Relaxed surfaces of BaLi2Bi2 (I4/mmm)

Miller indices refer to the conventional cell with roughly a = 4.8 Å, c = 12.4 Å. A slab's termination, or an adsorbate's site, needn't be the most stable one. Unless it was free, the lattice is the bulk crystal's, which may come from another functional.

A (103) slab (5 Ba, 10 Bi and 10 Li atoms), relaxed in r2SCAN+rVV10:
25
Lattice="4.8714 0 0 -2.4357 9.4763 0 0 0 29.7577" pbc="T T F"
Li 2.436 1.72 8.054
Bi 0 8.446 8.439
Ba 2.436 5.831 8.73
Bi 0 3.056 8.896
Li 0 0.151 9.296
Li 0 7.618 11.075
Bi 0 4.735 11.41
Ba 2.436 1.86 11.612
Bi 2.436 8.653 12.13
Li 2.436 5.768 12.502
Li 0 3.808 14.13
Bi 0 0.996 14.556
Ba 0 7.684 14.879
Bi 2.436 4.895 15.202
Li 2.436 2.083 15.627
Li 0 0.122 17.256
Bi 2.436 6.714 17.628
Ba 0 4.031 18.146
Bi 2.436 1.156 18.348
Li 0 7.749 18.682
Li 2.436 5.739 20.462
Bi 2.436 2.835 20.862
Ba 0 0.06 21.028
Bi 0 6.921 21.319
Li 0 4.171 21.704

A (112) slab (5 Ba, 10 Bi and 10 Li atoms), relaxed in r2SCAN+rVV10:
25
Lattice="6.8892 0 0 0 6.9477 0 0 0 29.2788" pbc="T T F"
Bi 0 3.994 7.802
Li 1.532 1.87 8.786
Li 5.357 1.87 8.786
Ba 3.445 5.135 8.766
Bi 0 6.546 9.387
Bi 3.445 2.133 10.853
Li 1.68 0.037 11.648
Li 5.209 0.037 11.648
Ba 0 3.547 11.673
Bi 3.445 4.842 12.373
Bi 0 0.486 13.901
Ba 3.445 1.824 14.639
Li 1.748 5.298 14.639
Li 5.141 5.298 14.639
Bi 0 3.163 15.378
Bi 3.445 5.754 16.905
Ba 0 0.102 17.605
Li 1.68 3.612 17.631
Li 5.209 3.612 17.631
Bi 3.445 1.516 18.426
Bi 0 4.051 19.891
Li 1.532 1.778 20.493
Li 5.357 1.778 20.493
Ba 3.445 5.461 20.513
Bi 0 6.602 21.477

A (215) slab (7 Ba, 14 Bi and 14 Li atoms), relaxed in r2SCAN+rVV10:
35
Lattice="9.7843 0 0 -3.7208 9.0492 0 0 0 26.3116" pbc="T T F"
Bi 6.512 0.848 8.008
Li 3.614 0.404 8.098
Ba 2.325 6.305 8.476
Bi 2.126 2.74 8.56
Li 4.851 3.012 8.782
Bi -0.926 7.074 9.607
Li 6.15 6.491 9.691
Ba -1.19 3.331 9.839
Li 1.283 0.51 10.154
Bi 4.501 8.706 10.159
Li 2.437 3.565 11.204
Bi 5.199 4.354 11.256
Ba 4.817 0.677 11.481
Bi 0.889 5.978 11.78
Li 3.665 6.671 11.955
Li 8.567 0.795 12.755
Bi 1.539 1.506 12.989
Ba -2.425 6.87 13.156
Bi 7.116 3.185 13.322
Li 0.087 3.896 13.557
Li 1.268 7.069 14.357
Bi 4.044 7.762 14.531
Ba 3.838 4.014 14.831
Bi 3.455 0.337 15.056
Li 6.217 1.126 15.107
Li 7.371 4.181 16.157
Bi 0.433 5.034 16.153
Ba 0.06 1.36 16.472
Li -1.217 7.249 16.62
Bi 5.86 6.666 16.704
Li 3.803 1.679 17.529
Bi 6.528 1.951 17.751
Ba 2.609 7.435 17.835
Li 5.04 4.287 18.214
Bi 2.142 3.842 18.303

A (101) slab (6 Ba, 12 Bi and 12 Li atoms), relaxed in r2SCAN+rVV10:
30
Lattice="6.9477 0 0 3.4156 9.1245 0 0 0 29.3517" pbc="T T F"
Ba 6.87 0.051 8.336
Li 5.415 5.812 9.041
Li 3.572 1.435 9.342
Bi 5.735 3.132 9.477
Bi 7.248 7.817 9.6
Bi 3.01 6.601 10.544
Bi 1.294 2.056 10.821
Li 3.484 3.871 11.148
Li 5.121 8.421 11.423
Ba 6.969 5.196 12.378
Ba 5.236 0.654 12.464
Li 3.493 6.462 13.413
Li 1.739 1.91 13.623
Bi 3.924 3.697 14.043
Bi 5.57 8.276 14.209
Bi 8.326 7.328 15.143
Bi 6.556 2.783 15.309
Li 1.793 4.57 15.728
Li 0.039 0.018 15.939
Ba 5.244 5.826 16.888
Ba 3.511 1.284 16.974
Li 8.774 7.183 17.928
Li 6.995 2.609 18.204
Bi 2.238 4.424 18.531
Bi 3.937 9.004 18.807
Bi 6.647 7.788 19.751
Bi 4.744 3.348 19.875
Li 6.908 5.046 20.01
Li 5.065 0.669 20.311
Ba 3.61 6.429 21.015

A (314) slab (8 Ba, 16 Bi and 16 Li atoms), relaxed in r2SCAN+rVV10:
40
Lattice="6.9477 0 0 3.4156 15.0213 0 0 0 26.7757" pbc="T T F"
Li 2.89 1.407 7.953
Bi 5.097 9.191 8.278
Ba 8.52 10.739 8.76
Bi 1.088 3.106 9.189
Li 5.142 12.114 9.247
Bi 7.283 14.052 9.154
Li 3.352 4.582 9.25
Ba 6.883 6.374 10.073
Li 1.722 0.561 10.497
Li 3.668 7.907 10.48
Bi 9.956 13.588 10.574
Bi 5.568 9.909 11.135
Ba 5.184 1.934 11.281
Li 1.746 3.544 11.909
Bi 3.961 5.383 11.875
Bi 8.42 9.059 11.899
Li 3.245 11.255 12.172
Ba 6.932 12.894 12.593
Bi 2.21 1.115 13.358
Bi 6.562 4.789 13.418
Li 1.812 6.638 13.389
Li 3.428 14.288 13.387
Ba 5.256 8.032 14.183
Li 8.943 9.671 14.603
Bi 4.811 0.521 14.901
Li 7.026 2.36 14.867
Bi 3.767 11.867 14.876
Ba 3.588 3.971 15.494
Bi 6.62 11.017 15.641
Bi 2.232 7.337 16.201
Li 7.05 5.343 16.278
Li 8.52 13.018 16.296
Ba 5.305 14.552 16.703
Li 5.42 1.323 17.525
Li 7.046 8.812 17.529
Bi 0.736 2.799 17.587
Bi 4.904 6.873 17.621
Ba 3.667 10.187 18.016
Bi 7.09 11.734 18.497
Li 5.882 4.498 18.823

A (314) slab (12 Ba, 24 Bi and 24 Li atoms), relaxed in r2SCAN+rVV10:
60
Lattice="6.9477 0 0 3.4156 15.0213 0 0 0 32.2636" pbc="T T F"
Li 2.739 1.316 7.978
Bi 5.067 9.102 8.219
Ba 8.487 10.728 8.729
Bi 1.08 3.14 9.234
Li 3.356 4.622 9.217
Li 5.105 12.033 9.159
Bi 7.163 14.022 9.267
Ba 6.869 6.394 10.103
Bi 9.97 13.579 10.45
Li 3.63 7.901 10.507
Li 1.676 0.603 10.597
Bi 5.569 9.882 11.052
Ba 5.124 1.919 11.238
Bi 3.927 5.372 11.884
Bi 8.409 9.135 11.93
Li 1.707 3.537 11.953
Li 3.309 11.262 12.046
Ba 6.926 12.797 12.686
Li 3.478 14.215 13.267
Bi 2.175 1.118 13.441
Bi 6.543 4.887 13.438
Li 1.803 6.695 13.366
Ba 5.219 8.227 14.197
Bi 4.893 0.504 14.697
Li 8.764 9.856 14.692
Bi 3.955 11.773 14.721
Li 6.989 2.415 14.788
Ba 3.523 3.925 15.435
Bi 6.608 11.149 16.107
Li 8.742 13.056 16.079
Li 6.978 5.487 16.185
Bi 2.164 7.393 16.156
Ba 5.249 14.617 16.828
Li 5.316 1.106 17.476
Bi 4.817 6.77 17.543
Bi 7.411 3.017 17.567
Li 6.955 8.687 17.571
Ba 3.553 10.316 18.067
Bi 3.181 2.404 18.822
Bi 9.177 13.656 18.825
Li 6.969 11.848 18.898
Li 5.294 4.327 18.996
Ba 1.846 5.746 19.577
Li 5.464 7.281 20.217
Bi 7.311 9.408 20.334
Li 7.065 15.006 20.311
Bi 4.845 13.171 20.38
Ba 7.18 1.603 21.026
Bi 3.203 8.661 21.211
Li 3.68 2.919 21.666
Bi 5.75 4.964 21.814
Li 5.142 10.642 21.756
Ba 8.851 12.149 22.161
Bi 4.276 0.382 23.03
Bi 1.609 4.52 22.996
Li 5.416 13.92 23.047
Li 3.667 6.51 23.105
Ba 7.233 7.814 23.535
Bi 3.705 9.44 24.044
Li 2.617 2.206 24.286

A (113) slab (16 Ba, 32 Bi and 32 Li atoms), relaxed in r2SCAN+rVV10:
80
Lattice="13.7784 0 0 3.4446 15.8874 0 0 0 26.2655" pbc="T T F"
Bi 3.445 5.73 8.116
Bi 10.336 5.734 8.095
Ba 3.452 15.797 8.149
Li 4.878 3.237 8.698
Li 8.896 3.238 8.673
Li 11.851 3.417 8.722
Li 1.945 3.407 8.76
Bi 3.235 0.995 8.861
Bi 10.561 1.011 8.855
Ba 6.896 6.593 9.208
Ba 13.776 6.646 9.267
Bi 3.446 12.58 9.437
Bi 10.335 12.602 9.506
Li 5.004 10.31 9.977
Li 8.776 10.307 10.011
Li 11.889 10.31 10.013
Li 15.672 10.312 9.98
Bi 3.456 7.934 10.14
Bi 10.328 7.935 10.129
Ba 6.948 13.704 10.505
Ba 13.722 13.719 10.528
Bi 6.888 3.363 10.765
Bi 13.779 3.405 10.82
Li 5.073 1.143 11.02
Li 8.696 1.13 10.998
Li 1.752 1.167 11.233
Li 12.042 1.151 11.227
Bi 3.454 14.742 11.588
Bi 10.325 14.798 11.552
Ba 3.468 4.52 11.824
Ba 10.314 4.462 11.757
Bi 6.872 10.228 12.125
Bi 13.797 10.229 12.123
Li 1.769 7.978 12.444
Li 5.139 7.96 12.438
Li 8.619 7.972 12.413
Li 12.035 7.99 12.424
Bi 6.88 5.7 12.723
Bi 13.79 5.756 12.77
Ba 3.448 11.406 13.121
Ba 10.33 11.407 13.145
Bi 3.454 1.225 13.542
Bi 10.322 1.169 13.496
Li 12.009 14.834 13.822
Li 15.522 14.823 13.842
Li 8.639 14.853 13.827
Li 5.16 14.841 13.853
Bi 6.907 12.585 14.14
Bi 13.76 12.584 14.142
Ba 6.866 2.405 14.442
Ba 13.798 2.464 14.509
Bi 3.453 8.015 14.713
Bi 10.324 8.071 14.677
Li 8.582 5.758 15.033
Li 12.07 5.775 15.038
Li 5.261 5.782 15.245
Li 1.637 5.795 15.267
Bi 10.334 3.521 15.446
Bi 3.445 3.563 15.5
Ba 13.835 9.093 15.737
Ba 6.83 9.109 15.761
Bi 3.451 14.878 16.136
Bi 10.322 14.878 16.126
Li 5.003 12.506 16.255
Li 8.775 12.503 16.289
Li 11.884 12.501 16.286
Li 15.668 12.503 16.252
Bi 3.444 10.211 16.759
Bi 10.333 10.232 16.828
Ba 10.336 0.279 16.999
Ba 3.438 0.332 17.057
Bi 7.099 5.93 17.405
Bi 13.551 5.914 17.41
Li 8.389 3.519 17.506
Li 12.262 3.509 17.544
Li 1.438 3.688 17.592
Li 5.456 3.689 17.568
Bi 6.889 1.195 18.15
Ba 10.326 7.015 18.116
Bi 13.776 1.191 18.17

A (114) slab (12 Ba, 24 Bi and 24 Li atoms), relaxed in r2SCAN+rVV10:
60
Lattice="9.7843 0 0 -4.8508 12.8963 0 0 0 29.4169" pbc="T T F"
Ba 4.795 12.852 8.129
Bi -0.312 3.323 8.994
Bi 4.111 5.221 9.034
Bi -2.909 10.193 8.967
Bi 1.651 11.662 8.976
Li 1.219 5.67 9.142
Li -0.218 9.432 9.117
Li 2.411 2.951 9.236
Li -1.106 12.257 9.206
Ba 3.756 8.711 10.1
Ba 6.169 2.381 10.166
Li -1.138 5.013 11.111
Li -2.422 8.393 11.097
Bi 0.33 7.497 11.215
Bi 2.802 1.038 11.311
Li 0.049 1.844 11.346
Li -3.605 11.514 11.336
Bi 5.856 5.9 11.361
Bi 3.369 12.298 11.398
Ba 2.431 4.607 12.389
Ba 0.002 11.029 12.354
Bi 2.191 8.19 13.503
Li 7.394 0.942 13.634
Bi 4.674 1.754 13.589
Bi -0.852 3.367 13.571
Li 6.18 4.159 13.591
Li 4.934 7.396 13.592
Bi -3.284 9.798 13.584
Li 3.739 10.594 13.627
Ba -1.174 6.918 14.629
Ba 1.339 0.504 14.788
Li 5.016 0.026 15.825
Li 3.77 3.264 15.826
Bi 1.017 4.056 15.846
Bi 5.276 5.669 15.828
Li 2.555 6.48 15.783
Li 1.36 9.725 15.79
Bi -1.402 10.521 15.833
Bi 2.908 12.129 15.914
Ba 7.518 2.816 17.028
Ba 5.097 9.29 17.063
Bi 1.729 8.021 18.019
Bi 4.094 1.523 18.056
Li 0.116 5.578 18.071
Bi 7.148 6.385 18.106
Li -1.08 8.805 18.081
Bi 4.769 12.822 18.202
Li 1.304 2.41 18.306
Li -2.263 11.926 18.32
Ba 3.781 5.042 19.251
Ba 1.343 11.608 19.317
Li 7.539 4.472 20.181
Li 6.205 8.062 20.211
Li 8.731 1.753 20.275
Li 5.317 10.887 20.3
Bi 5.839 2.201 20.383
Bi 0.477 4.099 20.423
Bi 3.448 8.657 20.441
Bi -1.777 10.126 20.45
Ba 0.304 7.467 21.288

A (316) slab (18 Ba, 36 Bi and 36 Li atoms), relaxed in r2SCAN+rVV10:
90
Lattice="11.9664 0 0 0.1353 19.5681 0 0 0 26.8067" pbc="T T F"
Li 0.312 6.1 8.133
Li 0.263 15.811 8.105
Bi 0.793 3.221 8.154
Ba 9.347 3.649 8.16
Bi 0.815 12.909 8.279
Bi 2.522 7.602 8.864
Bi 2.558 17.382 8.888
Bi 9.667 7.011 9.14
Li 2.796 4.89 9.245
Li 9.158 9.838 9.19
Li 2.81 14.682 9.19
Ba 5.967 7.437 9.328
Bi 9.727 16.737 9.301
Ba 6.068 17.173 9.329
Li 9.188 19.456 9.361
Bi 11.224 1.5 10.138
Li 0.116 8.468 10.101
Li 0.141 18.229 10.132
Ba 2.901 1.123 10.299
Ba 3.009 10.882 10.339
Bi 11.332 11.298 10.268
Bi 6.643 0.894 10.44
Bi 6.718 10.656 10.498
Li 6.103 13.356 10.534
Li 5.982 3.551 10.612
Bi 8.203 5.202 11.141
Bi 8.261 15.02 11.272
Li 8.939 12.252 11.431
Li 8.877 2.395 11.546
Ba 0.092 4.953 11.515
Ba 12.052 14.732 11.491
Li 2.994 7.31 11.614
Li 3.034 17.094 11.638
Bi 3.802 14.338 11.821
Bi 3.768 4.564 11.888
Bi 5.344 8.834 12.549
Ba 9.073 8.616 12.637
Bi 5.386 18.667 12.558
Li 6.031 15.874 12.837
Ba 9.068 18.331 12.768
Li 11.944 1.233 12.854
Li 6.023 6.06 12.863
Li 0.107 11.013 12.938
Bi 0.685 8.249 13.044
Bi 0.721 18.012 13.068
Bi 2.389 12.45 13.739
Bi 2.29 2.645 13.763
Li 8.918 4.834 13.943
Li 3.003 19.449 13.868
Li 2.997 9.661 13.952
Ba 6.008 12.131 14.039
Li 9.046 14.588 13.97
Ba 5.868 2.278 14.169
Bi 9.69 11.795 14.248
Bi 9.597 2.06 14.258
Bi 11.173 6.33 14.919
Bi 11.275 16.124 14.986
Li 11.947 3.583 15.193
Li 12.043 13.368 15.168
Ba 2.883 5.941 15.292
Li 6.064 8.499 15.261
Ba 3.025 15.73 15.315
Li 6.137 18.21 15.376
Bi 6.815 15.442 15.535
Bi 6.738 5.692 15.665
Li 8.959 7.343 16.195
Bi 8.223 0.238 16.309
Li 8.973 17.106 16.273
Bi 8.298 10 16.366
Ba 11.932 0.012 16.468
Ba 0.074 9.771 16.508
Bi 3.744 19.164 16.538
Li 2.859 2.426 16.706
Bi 3.717 9.394 16.669
Li 2.969 12.233 16.675
Li 5.888 11.007 17.446
Ba 8.974 3.457 17.478
Ba 9.008 13.289 17.477
Bi 5.349 13.725 17.506
Li 5.783 1.056 17.616
Li 0.178 6.004 17.561
Li 0.3 15.78 17.617
Bi 5.274 3.883 17.666
Bi 0.453 3.292 17.943
Bi 0.552 13.08 17.919
Bi 2.295 17.553 18.528
Ba 5.594 7.245 18.647
Li 2.663 4.794 18.673
Bi 2.181 7.673 18.653
Li 2.847 14.651 18.702

A (217) slab (16 Ba, 32 Bi and 32 Li atoms), relaxed in r2SCAN+rVV10:
80
Lattice="10.8928 0 0 2.1786 19.4469 0 0 0 26.6149" pbc="T T F"
Li 8.878 15.021 8.416
Ba 2.219 19.22 8.371
Bi 9.784 2.988 8.524
Li 7.882 5.161 8.498
Li 10.865 5.515 8.452
Bi 10.882 12.839 8.693
Bi 10.033 17.582 8.671
Li 11.79 15.468 8.835
Bi 9.265 7.643 8.963
Ba 6.556 1.481 9.365
Ba 7.758 11.227 9.421
Li 3.514 7.161 9.482
Bi 5.5 19.391 9.757
Bi 5.347 4.95 9.871
Bi 6.467 14.619 9.916
Li 4.647 16.76 9.921
Bi 4.602 9.641 9.991
Li 7.571 17.404 10.132
Li 6.59 7.612 10.183
Ba 2.171 3.288 10.6
Ba 3.262 13.004 10.555
Bi 0.854 6.924 10.793
Bi 2.068 16.581 11.168
Li 10.819 18.455 11.217
Bi 9.826 1.639 11.254
Li 9.792 8.901 11.313
Li 2.106 9.489 11.335
Bi 10.874 11.478 11.338
Li 3.373 19.165 11.684
Ba 9.749 14.935 11.829
Ba 8.611 5.114 11.891
Li 4.371 0.561 12.318
Bi 5.429 3.317 12.424
Li 5.502 10.527 12.455
Bi 6.649 13.191 12.575
Bi 7.475 8.511 12.901
Li 7.535 1.407 12.956
Li 8.577 11.137 12.968
Ba 4.333 6.894 13.106
Bi 8.715 18.141 13.112
Bi 1.088 5.25 13.503
Ba 5.471 16.497 13.509
Li 12.119 12.254 13.647
Li 10.983 2.537 13.659
Bi 2.328 14.879 13.714
Bi 3.155 10.2 14.04
Bi 2.196 0.627 14.191
Li 4.301 12.864 14.16
Li 3.254 3.383 14.297
Ba 12.085 18.276 14.724
Ba 10.947 8.456 14.786
Li 6.431 4.226 14.931
Bi 9.823 11.913 15.277
Li 7.697 13.902 15.28
Li 10.904 14.49 15.302
Bi 8.692 2.305 15.361
Li 9.878 4.936 15.398
Bi 7.736 6.81 15.447
Bi 8.95 16.467 15.821
Ba 5.454 0.656 16.015
Ba 6.542 10.386 16.06
Li 3.214 15.779 16.431
Li 2.232 5.987 16.483
Bi 5.202 13.75 16.624
Li 5.156 6.63 16.694
Bi 3.337 8.772 16.699
Bi 4.456 18.44 16.744
Bi 4.303 3.999 16.858
Li 6.289 16.23 17.133
Ba 1.069 2.462 17.25
Ba 2.046 12.164 17.194
Bi 11.432 15.748 17.652
Li 8.907 7.923 17.78
Bi 10.664 5.809 17.944
Bi 9.814 10.551 17.922
Bi 8.733 0.956 18.091
Li 12.815 18.23 18.117
Ba 7.585 4.171 18.244
Li 11.818 8.37 18.199
Li 9.831 17.876 18.162

A (217) slab (8 Ba, 16 Bi and 16 Li atoms), relaxed in r2SCAN+rVV10 with the first 16 atoms held:
40
Lattice="9.7843 0 0 -1.2127 10.8251 0 0 0 26.2769" pbc="T T F"
Bi 7.087 9.563 11.124
Bi 2.78 0.311 11.435
Li 0.041 1.101 11.618
Ba 3.721 8.089 11.956
Li 8.613 4.253 12.294
Bi 5.874 5.042 12.476
Bi 0.354 6.616 12.787
Li 7.4 7.406 12.969
Ba 2.508 3.569 13.307
Li 6.188 10.558 13.645
Bi 4.662 0.522 13.828
Bi 8.926 2.096 14.139
Li 6.188 2.885 14.321
Ba 0.083 9.874 14.659
Li 4.975 6.038 14.997
Bi 2.236 6.827 15.18
Ba 8.514 10.818 8.144
Li 3.481 7.171 8.422
Bi 0.763 7.951 8.374
Bi 5.342 9.427 8.649
Li 2.568 9.924 9.041
Ba 7.454 6.321 9.296
Bi 9.364 3.21 9.691
Li 2.305 2.688 9.87
Bi 4.172 4.813 9.96
Li 1.28 5.601 10.044
Ba 6.161 1.806 10.62
Li 0.107 8.753 10.964
Bi 6.549 8.424 15.475
Li 3.765 9.157 15.626
Ba 8.579 5.397 16.051
Li 3.649 1.68 16.338
Bi 0.836 2.404 16.6
Bi 5.429 3.854 16.788
Li 2.768 4.555 16.863
Ba 7.335 0.785 17.334
Li 1.296 8.089 17.601
Bi 8.243 8.596 17.89
Bi 2.903 10.295 17.975
Li 1.429 0.079 18.162

A (102) slab (12 Ba, 24 Bi and 24 Li atoms), relaxed in r2SCAN+rVV10:
60
Lattice="9.7428 0 0 0 15.5095 0 0 0 27.1708" pbc="T T F"
Li 2.436 2.163 8.15
Li 7.307 2.223 8.062
Ba 2.436 6.054 8.198
Bi 0.01 3.647 8.684
Bi 4.862 3.647 8.684
Bi 2.436 15.08 9.071
Bi 7.307 15.13 9.155
Li 0.016 0.9 9.629
Li 4.855 0.9 9.629
Li 4.924 8.624 10.021
Li 9.69 8.624 10.021
Ba 4.878 12.627 9.97
Ba 9.737 12.627 9.97
Bi 2.436 9.81 10.531
Bi 7.307 9.931 10.593
Bi 0.009 5.856 10.732
Bi 4.863 5.856 10.732
Ba 7.307 3.024 11.484
Li 7.307 7.146 11.464
Ba 2.436 2.988 11.551
Li 2.436 7.117 11.662
Li 2.436 14.79 11.84
Li 7.307 14.747 11.916
Bi 4.889 0.484 12.598
Bi 9.726 0.484 12.598
Bi 2.436 12.025 12.692
Bi 7.307 12.023 12.811
Li 0.01 5.464 13.542
Li 4.862 5.464 13.542
Ba 4.88 9.389 13.585
Ba 9.734 9.389 13.585
Li 0.01 13.314 13.629
Li 4.862 13.314 13.629
Bi 7.307 6.755 14.36
Bi 2.436 6.754 14.479
Bi 4.889 2.785 14.573
Bi 9.726 2.785 14.573
Li 2.436 3.988 15.331
Li 7.307 4.032 15.255
Li 2.436 11.661 15.508
Ba 2.436 0.281 15.62
Ba 7.307 0.245 15.687
Li 7.307 11.632 15.707
Bi 0.009 12.922 16.439
Bi 4.863 12.922 16.439
Bi 7.307 8.848 16.577
Bi 2.436 8.969 16.64
Li 4.924 10.154 17.15
Li 9.69 10.154 17.15
Ba 4.878 6.152 17.201
Ba 9.737 6.152 17.201
Li 0.016 2.369 17.542
Li 4.855 2.369 17.542
Bi 7.307 3.648 18.016
Bi 2.436 3.699 18.1
Bi 0.01 15.132 18.487
Bi 4.862 15.132 18.487
Li 2.436 1.106 19.021
Ba 2.436 12.724 18.973
Li 7.307 1.046 19.109

A (110) slab (10 Ba, 20 Bi and 20 Li atoms), relaxed in r2SCAN+rVV10:
50
Lattice="6.8892 0 0 0 12.0674 0 0 0 33.0231" pbc="T T F"
Bi 0 4.545 7.828
Bi 0 7.522 7.828
Ba 3.445 6.034 7.969
Li 1.586 3.135 9.616
Li 5.303 3.135 9.616
Li 1.586 8.932 9.616
Li 5.303 8.932 9.616
Bi 0 1.516 11.29
Bi 3.445 4.425 11.293
Bi 3.445 7.642 11.293
Bi 0 10.551 11.29
Ba 0 6.034 11.364
Ba 3.445 0 11.551
Li 1.698 2.998 13.053
Li 5.191 2.998 13.053
Li 1.698 9.069 13.053
Li 5.191 9.069 13.053
Ba 3.445 6.034 14.721
Ba 0 0 14.796
Bi 3.445 1.53 14.811
Bi 0 4.505 14.795
Bi 0 7.563 14.795
Bi 3.445 10.537 14.811
Li 1.718 3.017 16.512
Li 5.172 3.017 16.512
Li 1.718 9.051 16.512
Li 5.172 9.051 16.512
Bi 0 1.529 18.228
Bi 3.445 4.504 18.212
Ba 0 6.034 18.227
Bi 3.445 7.564 18.212
Bi 0 10.538 18.228
Ba 3.445 0 18.302
Li 1.698 3.036 19.97
Li 5.191 3.036 19.97
Li 1.698 9.032 19.97
Li 5.191 9.032 19.97
Ba 3.445 6.034 21.472
Ba 0 0 21.659
Bi 3.445 1.609 21.73
Bi 0 4.518 21.733
Bi 0 7.55 21.733
Bi 3.445 10.459 21.73
Li 1.586 2.898 23.407
Li 5.303 2.898 23.407
Li 1.586 9.169 23.407
Li 5.303 9.169 23.407
Ba 3.445 0 25.054
Bi 0 1.489 25.195
Bi 0 10.579 25.195
